Relaxed structures: CdAlSbS

Films of CdAlSbS with (11-20) faces were cut to different thicknesses. Each has the bulk's composition, and bare surfaces. Indices refer to the conventional cell of the ordered crystal (R3m). The in-plane lattice was held at the bulk's, and all atoms relaxed.

CdAlSbS (R3m), relaxed in HSE06:
{"group": "R3m", "cell": {"a": 4.284, "c": 20.649}, "sites": [["Al", "3a", 0, 0, 0.5117], ["Cd", "3a", 0, 0, 0], ["S", "3a", 0, 0, 0.6226], ["Sb", "3a", 0, 0, 0.1345]]}

The (11-20) surface of CdAlSbS (R3m), 4.3 Å film, relaxed in HSE06:
8
Lattice="7.3132 0.0032 0 -2.513 6.9822 0 0 0 15.1291" pbc="T T F"
Sb 1.216 4.591 6.078
S 5.809 0.963 6.531
Cd -0.98 3.368 7.189
Al 1.464 6.924 7.282
Al 2.72 3.433 7.847
Cd -2.236 6.859 7.94
S 4.552 4.454 8.598
Sb 2.473 1.1 9.051

The (11-20) surface of CdAlSbS (R3m), 4.3 Å film, relaxed in PBEsol:
8
Lattice="7.2587 -0.0008 0 -2.4981 6.9409 0 0 0 15.1291" pbc="T T F"
Sb 1.191 4.562 6.056
S 5.774 0.962 6.526
Cd -0.968 3.347 7.209
Al 1.447 6.874 7.303
Al 2.696 3.404 7.826
Cd -2.217 6.818 7.92
S 4.525 4.433 8.603
Sb 2.44 1.092 9.074

The (11-20) surface of CdAlSbS (R3m), 4.3 Å film, relaxed in r2SCAN:
8
Lattice="7.312 0.0035 0 -2.5123 6.9804 0 0 0 15.1291" pbc="T T F"
Sb 1.211 4.588 6.079
S 5.805 0.965 6.526
Cd -0.972 3.367 7.202
Al 1.464 6.923 7.281
Al 2.72 3.433 7.848
Cd -2.228 6.857 7.927
S 4.549 4.455 8.603
Sb 2.467 1.098 9.05

The (11-20) surface of CdAlSbS (R3m), 6.4 Å film, relaxed in HSE06:
12
Lattice="7.3132 0.0032 0 -2.513 6.9822 0 0 0 17.2582" pbc="T T F"
Sb 1.483 4.383 6.167
S 5.9 0.918 6.516
Cd -0.995 3.422 6.896
Al 1.475 6.872 6.929
Cd 7.138 0.034 8.629
Sb 2.384 1.104 8.629
Al 2.438 3.804 8.629
S 4.667 4.43 8.629
Al 1.475 6.872 10.33
Cd -0.995 3.422 10.362
S 5.9 0.918 10.743
Sb 1.483 4.383 11.091

The (11-20) surface of CdAlSbS (R3m), 6.4 Å film, relaxed in PBEsol:
12
Lattice="7.2587 -0.0008 0 -2.4981 6.9409 0 0 0 17.2582" pbc="T T F"
Sb 1.478 4.34 6.156
S 5.866 0.911 6.518
Cd -0.961 3.386 6.958
Al 1.449 6.82 6.957
Cd 7.051 0.04 8.629
Sb 2.332 1.113 8.629
Al 2.403 3.809 8.629
S 4.639 4.419 8.629
Cd -0.961 3.386 10.3
Al 1.449 6.82 10.301
S 5.866 0.911 10.74
Sb 1.478 4.34 11.102

The (11-20) surface of CdAlSbS (R3m), 6.4 Å film, relaxed in r2SCAN:
12
Lattice="7.312 0.0035 0 -2.5123 6.9804 0 0 0 17.2582" pbc="T T F"
Sb 1.482 4.376 6.162
S 5.897 0.921 6.513
Cd -0.984 3.423 6.919
Al 1.475 6.867 6.922
Cd 7.135 0.045 8.629
Sb 2.383 1.097 8.629
Al 2.435 3.799 8.629
S 4.658 4.437 8.629
Cd -0.984 3.423 10.339
Al 1.475 6.867 10.336
S 5.897 0.921 10.745
Sb 1.482 4.376 11.096

The (11-20) surface of CdAlSbS (R3m), 8.5 Å film, relaxed in HSE06:
16
Lattice="7.3132 0.0032 0 -2.513 6.9822 0 0 0 19.3872" pbc="T T F"
Sb 1.454 4.401 6.059
S 5.926 0.911 6.555
Cd -0.937 3.411 7.017
Al 1.531 6.825 7.03
Al 2.495 3.703 8.414
Cd 7.224 0.015 8.557
Sb 2.478 1.048 8.743
S 4.673 4.402 8.666
Sb 1.222 4.539 10.644
S 5.929 0.911 10.722
Cd 5.968 3.506 10.83
Al 3.751 0.212 10.973
Al 2.788 3.334 12.357
Cd -2.194 6.902 12.371
S 4.67 4.402 12.832
Sb 2.711 0.91 13.328

The (11-20) surface of CdAlSbS (R3m), 8.5 Å film, relaxed in PBEsol:
16
Lattice="7.2587 -0.0008 0 -2.4981 6.9409 0 0 0 19.3872" pbc="T T F"
Sb 1.433 4.369 6.034
S 5.898 0.903 6.585
Cd -0.898 3.377 7.089
Al 1.516 6.764 7.081
Al 2.46 3.693 8.392
Cd 7.154 0.011 8.586
S 4.641 4.382 8.672
Sb 2.44 1.05 8.773
Sb 1.19 4.52 10.615
S 5.89 0.912 10.715
Cd 5.905 3.482 10.801
Al 3.709 0.223 10.995
Al 2.765 3.294 12.306
Cd -2.147 6.847 12.299
S 4.649 4.374 12.802
Sb 2.682 0.898 13.353

The (11-20) surface of CdAlSbS (R3m), 8.5 Å film, relaxed in r2SCAN:
16
Lattice="7.312 0.0035 0 -2.5123 6.9804 0 0 0 19.3872" pbc="T T F"
Sb 1.453 4.393 6.058
S 5.926 0.915 6.553
Cd -0.926 3.412 7.042
Al 1.533 6.822 7.017
Al 2.491 3.7 8.418
Cd 7.222 0.021 8.562
Sb 2.476 1.042 8.733
S 4.665 4.405 8.672
S 5.922 0.914 10.715
Sb 1.22 4.532 10.654
Cd 5.966 3.511 10.826
Al 3.747 0.21 10.969
Cd -2.182 6.902 12.345
Al 2.789 3.332 12.371
S 4.67 4.405 12.834
Sb 2.709 0.903 13.329

The (11-20) surface of CdAlSbS (R3m), 10.6 Å film, relaxed in HSE06:
20
Lattice="7.3132 0.0032 0 -2.513 6.9822 0 0 0 21.5163" pbc="T T F"
Sb 1.506 4.362 6.103
S 5.964 0.896 6.563
Cd -0.911 3.396 7.006
Al 1.556 6.815 6.967
Al 2.518 3.697 8.487
Cd 7.212 0.016 8.625
Sb 2.467 1.039 8.622
S 4.703 4.4 8.666
Al 3.768 0.145 10.758
S 5.929 0.903 10.758
Cd 5.991 3.534 10.758
Sb 1.308 4.473 10.758
Cd 7.212 0.016 12.891
Sb 2.467 1.039 12.895
S 4.703 4.4 12.85
Al 2.518 3.697 13.029
Cd -0.911 3.396 14.51
Al 1.556 6.815 14.549
S 5.964 0.896 14.953
Sb 1.506 4.362 15.413

The (11-20) surface of CdAlSbS (R3m), 10.6 Å film, relaxed in PBEsol:
20
Lattice="7.2587 -0.0008 0 -2.4981 6.9409 0 0 0 21.5163" pbc="T T F"
Sb 1.494 4.319 6.097
S 5.938 0.89 6.594
Al 1.54 6.757 7.01
Cd -0.871 3.361 7.094
Al 2.49 3.689 8.487
Sb 2.422 1.039 8.63
Cd 7.138 0.012 8.654
S 4.678 4.383 8.69
Al 3.721 0.149 10.758
S 5.887 0.905 10.758
Cd 5.939 3.506 10.758
Sb 1.288 4.444 10.758
S 4.678 4.383 12.826
Cd 7.138 0.012 12.862
Sb 2.422 1.039 12.886
Al 2.49 3.689 13.029
Cd -0.871 3.361 14.422
Al 1.54 6.757 14.507
S 5.938 0.89 14.922
Sb 1.494 4.319 15.419

The (11-20) surface of CdAlSbS (R3m), 10.6 Å film, relaxed in r2SCAN:
20
Lattice="7.312 0.0035 0 -2.5123 6.9804 0 0 0 21.5163" pbc="T T F"
Sb 1.505 4.357 6.098
S 5.965 0.899 6.567
Cd -0.897 3.397 7.034
Al 1.558 6.812 6.959
Al 2.515 3.695 8.486
Cd 7.212 0.021 8.634
Sb 2.464 1.035 8.615
S 4.696 4.402 8.673
Al 3.76 0.144 10.758
S 5.921 0.904 10.758
Cd 5.993 3.534 10.758
Sb 1.304 4.469 10.758
S 4.696 4.402 12.843
Cd 7.212 0.021 12.882
Sb 2.464 1.035 12.902
Al 2.515 3.695 13.031
Cd -0.897 3.397 14.483
Al 1.558 6.812 14.557
S 5.965 0.899 14.949
Sb 1.505 4.357 15.419
